Relaxed crystal structures

KOsO3 (Pm-3m), relaxed in r2SCAN+rVV10:
{"group": "Pm-3m", "cell": {"a": 3.882}, "sites": [["K", "1b", 0.5, 0.5, 0.5], ["Os", "1a", 0, 0, 0], ["O", "3d", 0.5, 0, 0]]}

KLaTc2O6 (P4/mmm), relaxed in r2SCAN+rVV10:
{"group": "P4/mmm", "cell": {"a": 3.964, "c": 7.843}, "sites": [["La", "1a", 0, 0, 0], ["K", "1b", 0, 0, 0.5], ["Tc", "2h", 0.5, 0.5, 0.2554], ["O", "1c", 0.5, 0.5, 0], ["O", "1d", 0.5, 0.5, 0.5], ["O", "4i", 0, 0.5, 0.2274]]}

KLaTc2O6 (Pmma), relaxed in r2SCAN+rVV10:
{"group": "Pmma", "cell": {"a": 5.593, "b": 7.838, "c": 5.616}, "sites": [["K", "2e", 0.25, 0, 0.2441], ["La", "2f", 0.25, 0.5, 0.2439], ["Tc", "4k", 0.25, 0.2443, 0.7501], ["O", "2e", 0.25, 0, 0.7237], ["O", "2f", 0.25, 0.5, 0.7903], ["O", "4g", 0, 0.2543, 0], ["O", "4h", 0, 0.2889, 0.5]]}

KTcO2F (P4/mmm), relaxed in r2SCAN+rVV10:
{"group": "P4/mmm", "cell": {"a": 3.872, "c": 4.238}, "sites": [["K", "1d", 0.5, 0.5, 0.5], ["Tc", "1a", 0, 0, 0], ["O", "2f", 0, 0.5, 0], ["F", "1b", 0, 0, 0.5]]}

KAcTc2O6 (P4/mmm), relaxed in r2SCAN+rVV10:
{"group": "P4/mmm", "cell": {"a": 3.991, "c": 7.91}, "sites": [["Ac", "1a", 0, 0, 0], ["K", "1b", 0, 0, 0.5], ["Tc", "2h", 0.5, 0.5, 0.2583], ["O", "1c", 0.5, 0.5, 0], ["O", "1d", 0.5, 0.5, 0.5], ["O", "4i", 0, 0.5, 0.2335]]}

KAcTc2O6 (Fm-3m), relaxed in r2SCAN+rVV10:
{"group": "Fm-3m", "cell": {"a": 7.934}, "sites": [["Ac", "4a", 0, 0, 0], ["K", "4b", 0.5, 0.5, 0.5], ["Tc", "8c", 0.25, 0.25, 0.25], ["O", "24d", 0, 0.25, 0.25]]}

KAcTc2O6 (P4/mmm), relaxed in r2SCAN+rVV10:
{"group": "P4/mmm", "cell": {"a": 5.629, "c": 3.973}, "sites": [["Ac", "1a", 0, 0, 0], ["K", "1c", 0.5, 0.5, 0], ["Tc", "2e", 0, 0.5, 0.5], ["O", "2f", 0, 0.5, 0], ["O", "4k", 0.2369, 0.2369, 0.5]]}
